Relaxed surfaces of K2La2AlNb2O10 (I4/mmm)

Miller indices refer to the conventional cell with roughly a = 3.9 Å, c = 29.5 Å. A slab's termination, or an adsorbate's site, needn't be the most stable one. Unless it was free, the lattice is the bulk crystal's, which may come from another functional.

A (001) slab (1 Al, 2 K, 2 La, 2 Nb and 10 O atoms), relaxed in r2SCAN:
17
Lattice="3.9468 0 0 0 3.9468 0 0 0 27.7552" pbc="T T F"
K 0 0 7.739
O 1.973 1.973 8.045
Nb 1.973 1.973 9.879
O 1.973 0 10.205
O 0 1.973 10.205
La 0 0 12.027
O 1.973 1.973 12.045
O 1.973 0 13.878
O 0 1.973 13.878
Al 1.973 1.973 13.878
La 0 0 15.728
O 1.973 1.973 15.71
O 1.973 0 17.55
O 0 1.973 17.55
Nb 1.973 1.973 17.876
O 1.973 1.973 19.71
K 0 0 20.016

A (110) slab (4 Al, 8 K, 8 La, 8 Nb and 40 O atoms), relaxed in r2SCAN with the first 28 atoms held:
68
Lattice="5.5816 0 0 -2.7908 14.6258 0 0 0 26.8033" pbc="T T F"
Al 2.791 0 12.006
O 2.791 1.832 12.006
La 0 1.851 12.006
Nb 2.791 3.989 12.006
O 2.791 5.835 12.006
K 0 6.058 12.006
K 2.791 8.568 12.006
O 0 8.79 12.006
Nb 0 10.637 12.006
O 0 12.793 12.006
La 2.791 12.775 12.006
O 1.395 0 13.402
O 4.186 0 13.402
O 1.395 3.669 13.402
O 4.186 3.669 13.402
O -1.395 10.957 13.402
O 1.395 10.957 13.402
Al 0 0 14.797
O 0 1.832 14.797
La 2.791 1.851 14.797
Nb 0 3.989 14.797
O 0 5.835 14.797
K 2.791 6.058 14.797
K 0 8.568 14.797
O 2.791 8.79 14.797
Nb 2.791 10.637 14.797
La 0 12.775 14.797
O 2.791 12.793 14.797
O 3.944 3.649 8.066
O 1.153 10.977 8.066
O 1.923 0 8.327
K 2.821 6.06 8.878
K 0.03 8.566 8.878
O 0.146 5.731 9.018
O 2.937 8.895 9.018
Nb -0.151 3.926 9.145
Nb 2.64 10.7 9.145
O -0.019 1.75 9.163
O 2.772 12.876 9.163
Al 0.367 0 9.314
La 2.876 1.863 9.286
La 0.086 12.762 9.286
O 4.089 0 10.54
O 1.518 3.63 10.461
O -1.272 10.996 10.461
O 4.376 3.738 10.753
O 1.585 10.888 10.753
O 1.26 0 10.868
O 4.051 0 15.936
O 1.585 3.738 16.05
O -1.205 10.888 16.05
O 1.299 0 16.263
O 4.309 3.63 16.342
O 1.518 10.996 16.342
Al 3.158 0 17.49
La 0.086 1.863 17.518
La 2.876 12.762 17.518
O 2.772 1.75 17.64
O -0.019 12.876 17.64
Nb 2.64 3.926 17.658
Nb -0.151 10.7 17.658
O 2.937 5.731 17.786
O 0.146 8.895 17.786
K 0.03 6.06 17.925
K 2.821 8.566 17.925
O 4.714 0 18.477
O 1.153 3.649 18.737
O -1.637 10.977 18.737

A (101) slab (3 Al, 6 K, 6 La, 6 Nb and 30 O atoms), relaxed in r2SCAN with the first 19 atoms held:
51
Lattice="3.9468 0 0 -1.9734 14.7584 0 0 0 27.0548" pbc="T T F"
K 0 7.964 11.412
O 1.973 10.33 11.731
La 0 12.133 11.975
O 1.973 13.967 12.222
La 1.973 1.043 12.469
O 0 2.845 12.713
K 1.973 5.212 13.032
O 1.973 7.92 13.397
Nb 1.973 9.749 13.644
O 0 10.067 13.687
O 1.973 11.887 13.933
O 0 13.703 14.178
Al 1.973 13.703 14.178
O 0 0.76 14.423
O 1.973 2.581 14.668
Nb 0 2.898 14.711
O 0 4.727 14.958
K 0 7.436 15.323
O 1.973 9.803 15.643
O 1.973 11.19 7.889
La 0 12.548 8.328
O 1.973 14.508 8.386
O 0 3.064 8.7
La 1.973 1.513 8.8
K 1.973 5.789 9.017
O 1.973 8.417 9.513
Nb 1.973 10.225 9.655
O 0 10.601 9.765
O 1.973 12.41 10.156
O 0 14.233 10.309
Al 1.973 14.213 10.325
O 0 1.26 10.617
O 1.973 3.099 10.703
Nb 0 3.412 10.71
O 0 5.258 10.854
La 0 11.676 15.861
O 1.973 13.389 16.026
La 1.973 0.513 16.479
O 0 2.423 16.668
K 1.973 4.591 17.096
Nb 1.973 9.468 17.549
O 0 9.532 17.595
O 0 13.215 17.726
Al 1.973 13.213 17.842
O 1.973 7.598 17.883
O 1.973 11.4 17.931
O 0 0.215 18.216
O 1.973 2.056 18.644
Nb 0 2.282 18.599
O 0 4.079 18.974
K 0 6.719 19.288

A (211) slab (6 Al, 12 K, 12 La, 12 Nb and 60 O atoms), relaxed in r2SCAN with the first 38 atoms held:
102
Lattice="8.8253 0 0 2.6476 14.6524 0 0 0 26.0997" pbc="T T F"
O 3.53 3.822 11.123
La 7.943 2.007 11.232
O 3.53 0.159 11.344
La 10.59 12.964 11.455
O 6.178 11.149 11.565
K 1.765 8.765 11.709
O 1.765 6.037 11.873
O 6.178 3.875 12.004
Nb 1.765 4.195 11.984
O 1.765 2.042 12.114
Al 1.765 0.213 12.225
O 6.178 0.213 12.225
O 4.413 13.036 12.335
O 8.825 11.202 12.446
Nb 4.413 10.883 12.465
O 4.413 9.04 12.576
K 4.413 6.312 12.741
O 8.825 3.928 12.885
La 4.413 2.113 12.994
O 8.825 0.266 13.106
La 7.06 13.071 13.217
O 2.648 11.256 13.327
K 7.06 8.872 13.47
O 7.06 6.144 13.635
Nb 7.06 4.301 13.746
O 2.648 3.982 13.766
O 7.06 2.148 13.876
O 2.648 0.319 13.987
Al 7.06 0.319 13.987
O 9.708 13.142 14.097
Nb 9.708 10.989 14.227
O 5.295 11.309 14.208
O 9.708 9.147 14.338
K 9.708 6.419 14.503
O 5.295 4.035 14.646
La 0.883 2.22 14.756
O 5.295 0.372 14.867
La 3.53 13.177 14.979
O 9.331 4.966 7.438
K 8.803 8.814 8.018
O 4.387 11.034 8.061
O 8.941 1.783 8.293
La 8.859 12.952 8.328
O 4.521 14.515 8.319
Nb 8.752 3.653 8.502
O 4.142 3.636 8.553
K 2.78 5.99 8.58
O 2.557 8.852 8.797
Nb 2.779 10.682 8.837
O 2.384 12.899 8.79
Al 0.183 0.016 8.939
O 7.207 11.224 8.889
O 7.205 14.477 8.867
O 7.061 3.905 9.272
La 2.986 1.637 9.358
La 5.35 12.767 9.506
O 7.189 0.16 9.695
K 5.231 8.655 9.753
O 9.699 10.948 9.775
Nb 5.172 4.057 10.042
O 0.879 3.827 10.127
O 5.187 5.907 10.11
Al 5.383 0.151 10.525
O 5.286 1.976 10.489
O 0.766 0.182 10.631
Nb 7.961 10.767 10.631
O 7.877 8.913 10.674
O 3.452 11.066 10.674
O 8.177 12.94 10.681
K 7.812 6.164 10.951
O 7.887 11.342 14.995
K 3.561 9.038 15.285
O 3.354 2.223 15.551
O 8.033 3.991 15.566
Nb 3.468 4.415 15.564
O 3.504 6.259 15.572
Al 3.536 0.384 15.68
O 6.252 13.229 15.716
O 7.894 0.421 15.806
O 6.148 9.274 16.121
Nb 6.157 11.115 16.132
O 10.549 11.513 16.061
O 1.717 0.332 16.533
La 6.069 2.46 16.487
O 1.738 4.084 16.462
K 6.198 6.489 16.503
La 8.543 13.261 16.607
O 4.339 11.504 16.89
Al 0.091 0.455 17.264
O 4.277 3.959 17.313
O 4.508 0.76 17.356
Nb 8.68 4.422 17.446
O 8.832 6.251 17.422
K 8.673 9.207 17.487
O 7.331 11.525 17.562
O 9.041 2.128 17.696
Nb 2.618 11.656 17.807
La 2.705 2.29 17.93
O 7.025 3.996 18.105
O 11.075 13.607 18.079
K 2.592 6.385 18.245
O 2.124 10.165 18.639

A (213) slab (6 Al, 12 K, 12 La, 12 Nb and 60 O atoms), relaxed in r2SCAN with the first 39 atoms held:
102
Lattice="8.8253 0 0 -0.8825 14.8635 0 0 0 25.8505" pbc="T T F"
O 1.765 2.432 10.967
K 4.413 6.747 11.083
O 2.648 11.725 11.079
Al 1.765 0.629 11.294
O 6.178 0.629 11.294
O 0 4.397 11.509
K 7.06 9.374 11.504
O 0.883 13.689 11.62
La 4.413 2.607 11.832
O 5.295 11.882 11.947
O 7.06 6.685 11.991
Nb 0.883 11.567 12.004
O 0 0.786 12.162
Nb 7.06 4.869 12.32
O 0.883 9.75 12.333
O 2.648 4.554 12.377
La 3.53 13.828 12.492
O 7.06 2.746 12.704
K 0.883 7.061 12.82
O 7.943 12.039 12.816
O 2.648 0.943 13.031
Al 7.06 0.943 13.031
O 5.295 4.711 13.245
K 3.53 9.689 13.241
O 6.178 14.004 13.357
La 0.883 2.922 13.569
O 3.53 7 13.728
Nb 6.178 11.881 13.741
O 1.765 12.196 13.684
O 5.295 1.1 13.899
O 7.943 4.868 14.114
Nb 3.53 5.183 14.057
O 6.178 10.065 14.07
La 0 14.143 14.229
O 3.53 3.061 14.441
K 6.178 7.376 14.557
O 4.413 12.353 14.553
Al 3.53 1.258 14.767
O 7.943 1.258 14.767
K 8.439 5.781 7.838
O 8.161 9.683 7.759
O -0.439 13.029 7.844
Al 8.819 0.049 7.933
K 5.458 8.704 7.956
O 4.078 0.076 8.127
O 6.985 3.695 8.087
O 5.447 6.076 8.423
Nb 7.895 11.311 8.493
La 2.734 1.94 8.638
O 3.267 11.221 8.575
O 7.229 0.155 8.922
O 0.898 3.823 8.939
Nb 5.46 4.307 8.887
La 2.027 13.305 9.077
O 6.168 11.355 9.209
O 5.176 2.184 9.338
Al 5.385 0.335 9.455
O 0.994 0.305 9.553
O 3.51 4.164 9.644
K 1.724 9.077 9.562
La 7.969 2.392 9.953
O 4.405 13.396 10.013
Nb 4.335 11.274 10.105
O 0.016 11.361 10.12
O 1.685 6.407 10.22
Nb 1.735 4.596 10.469
O 4.464 9.458 10.504
O 3.526 0.498 10.614
O 6.112 4.315 10.66
La 6.903 13.655 10.905
O 1.72 5.001 14.934
O 2.474 14.306 15.037
K -0.021 10.009 15.079
La 6.235 3.101 15.314
O 7.126 12.583 15.422
Nb 2.656 12.148 15.528
O 1.702 1.461 15.622
O -0.119 7.27 15.623
O 2.713 10.35 15.837
O 4.391 5.256 15.919
Nb -0.015 5.448 15.995
La 5.251 14.497 16.2
O 0.116 3.323 16.257
O 0.875 12.597 16.344
Al 8.675 1.529 16.372
K 2.606 7.697 16.42
O 4.185 1.467 16.521
La 2.576 3.642 16.841
O 7.016 5.285 16.92
O 6.963 1.64 16.987
O -0.584 14.732 16.998
O 3.449 13.011 17.118
Nb 7.773 12.506 17.242
La 1.771 14.682 17.318
O 1.189 5.531 17.441
Nb 5.227 5.683 17.599
O 7.744 10.72 17.615
K 4.894 10.75 17.751
O 5.096 7.488 17.856
O 6.223 13.131 17.995
K 7.809 8.123 18.086
O 4.216 4.472 18.525

A (100) slab (6 Al, 12 K, 12 La, 12 Nb and 60 O atoms), relaxed in r2SCAN with the first 34 atoms held:
102
Lattice="3.9468 0 0 0 29.2517 0 0 0 25.507" pbc="T T F"
Al 0 0 11.767
O 1.973 0 11.767
O 0 1.832 11.767
O 1.973 3.669 11.767
Nb 0 3.989 11.767
O 0 5.835 11.767
K 0 8.568 11.767
O 1.973 10.957 11.767
La 0 12.775 11.767
O 1.973 14.626 11.767
La 0 16.477 11.767
O 1.973 18.295 11.767
K 0 20.683 11.767
O 0 23.416 11.767
Nb 0 25.262 11.767
O 1.973 25.582 11.767
O 0 27.419 11.767
O 0 0 13.74
La 1.973 1.851 13.74
O 0 3.669 13.74
K 1.973 6.058 13.74
O 1.973 8.79 13.74
Nb 1.973 10.637 13.74
O 0 10.957 13.74
O 1.973 12.793 13.74
O 0 14.626 13.74
Al 1.973 14.626 13.74
O 1.973 16.458 13.74
O 0 18.295 13.74
Nb 1.973 18.615 13.74
O 1.973 20.461 13.74
K 1.973 23.194 13.74
O 0 25.582 13.74
La 1.973 27.401 13.74
O 0 5.718 7.674
K 0 8.406 7.69
K 0 20.846 7.69
O 0 23.533 7.674
O 1.973 3.687 7.775
Nb 0 3.888 7.845
O 1.973 11.274 7.767
O 1.973 17.978 7.767
Nb 0 25.364 7.845
O 1.973 25.565 7.775
O 0 1.805 7.914
O 1.973 14.626 7.897
O 0 27.446 7.914
Al 0 0 8.076
La 0 12.763 8.062
La 0 16.489 8.062
O 1.973 0 8.156
O 1.973 8.798 9.57
O 1.973 20.454 9.57
La 1.973 1.824 9.715
K 1.973 5.973 9.652
Nb 1.973 10.642 9.707
Nb 1.973 18.61 9.707
K 1.973 23.278 9.652
La 1.973 27.428 9.715
O 0 3.784 9.766
O 0 10.961 9.75
O 0 14.626 9.828
O 0 18.291 9.75
O 0 25.467 9.766
O 0 0 9.9
O 1.973 12.804 9.893
Al 1.973 14.626 9.852
O 1.973 16.448 9.893
O 0 1.822 15.614
O 1.973 14.626 15.607
O 0 27.429 15.614
Al 0 0 15.655
O 1.973 0 15.679
O 1.973 10.841 15.741
O 1.973 18.41 15.741
O 1.973 3.665 15.757
Nb 0 3.984 15.8
La 0 12.802 15.792
La 0 16.45 15.792
Nb 0 25.268 15.8
O 1.973 25.587 15.757
O 0 5.828 15.937
K 0 8.652 15.855
K 0 20.599 15.855
O 0 23.424 15.937
La 1.973 1.863 17.445
O 0 14.626 17.351
Al 1.973 14.626 17.431
La 1.973 27.389 17.445
O 0 0 17.61
O 1.973 12.82 17.593
O 1.973 16.431 17.593
O 0 3.352 17.741
Nb 1.973 10.738 17.662
O 0 10.939 17.732
O 0 18.312 17.732
Nb 1.973 18.514 17.662
O 0 25.9 17.741
K 1.973 6.22 17.817
O 1.973 8.908 17.833
O 1.973 20.344 17.833
K 1.973 23.032 17.817

A (101) slab (6 Al, 12 K, 12 La, 12 Nb and 60 O atoms), relaxed in r2SCAN with the first 36 atoms held:
102
Lattice="7.8936 0 0 -1.9734 14.7584 0 0 0 27.3741" pbc="T T F"
O 1.973 14.494 11.731
O 5.92 14.494 11.731
La 1.973 1.57 11.979
La 5.92 1.57 11.979
O 0 3.372 12.222
O 3.947 3.372 12.222
K 1.973 5.739 12.541
K 5.92 5.739 12.541
O 1.973 8.448 12.907
O 5.92 8.448 12.907
Nb 1.973 10.277 13.154
Nb 5.92 10.277 13.154
O 0 10.594 13.196
O 3.947 10.594 13.196
O 1.973 12.415 13.442
O 5.92 12.415 13.442
O 0 14.231 13.687
Al 1.973 14.231 13.687
O 3.947 14.231 13.687
Al 5.92 14.231 13.687
O 0 1.288 13.932
O 3.947 1.288 13.932
O 1.973 3.109 14.178
O 5.92 3.109 14.178
Nb 0 3.426 14.22
Nb 3.947 3.426 14.22
O 0 5.255 14.467
O 3.947 5.255 14.467
K 0 7.964 14.833
K 3.947 7.964 14.833
O 1.973 10.33 15.152
O 5.92 10.33 15.152
La 0 12.133 15.395
La 3.947 12.133 15.395
O 1.973 13.967 15.643
O 5.92 13.967 15.643
O 0.001 0.636 7.996
O 3.936 3.952 8.245
La 1.809 2.011 8.325
La 6.089 2.007 8.326
O 0.001 3.646 8.268
K 5.902 6.334 8.498
K 1.997 6.352 8.496
O 5.915 9.04 8.894
O 1.979 9.07 8.884
O -0.005 11.09 9.232
O 3.952 11.098 9.233
Nb 5.92 10.829 9.272
Nb 1.974 10.856 9.279
O 1.97 12.936 9.595
O 3.951 1.726 9.709
O 5.924 12.895 9.696
Al 5.921 14.703 9.769
O 1.999 0.093 9.9
O 5.895 0.085 9.899
Al 1.974 14.675 9.96
Nb 3.945 4.003 10.145
O -0.005 1.821 10.21
O 1.992 3.62 10.246
O 5.9 3.632 10.24
Nb 0 3.962 10.285
O 0.005 5.808 10.394
O 3.943 5.819 10.44
K 0.005 8.544 10.813
K 3.942 8.55 10.824
O 5.92 10.722 11.199
O 1.974 10.754 11.198
La -0.047 12.676 11.384
La 3.996 12.677 11.383
La 2.021 1.027 15.991
La 5.871 1.026 15.991
O 0 2.949 16.177
O 3.947 2.981 16.175
K 5.925 5.153 16.55
K 1.968 5.159 16.561
O 5.924 7.884 16.935
O 1.969 7.895 16.98
Nb 1.973 9.741 17.089
O -0.019 10.082 17.129
O 3.967 10.071 17.134
Nb 5.922 9.699 17.229
O 1.978 11.882 17.164
Al 5.92 13.786 17.414
O -0.025 13.61 17.474
O 3.972 13.617 17.475
Al 1.973 13.758 17.605
O 3.943 0.807 17.678
O 5.916 11.977 17.665
O 0.004 0.767 17.78
O 1.978 2.613 18.142
O 5.915 2.605 18.141
Nb -0.001 2.847 18.095
Nb 3.947 2.874 18.102
O -0.005 4.633 18.49
O 3.952 4.663 18.48
K -0.024 7.351 18.878
K 3.965 7.369 18.877
La 0.164 11.692 19.05
La 3.778 11.696 19.048
O 5.931 9.751 19.129
O 1.973 10.057 19.106
O 1.973 13.067 19.378
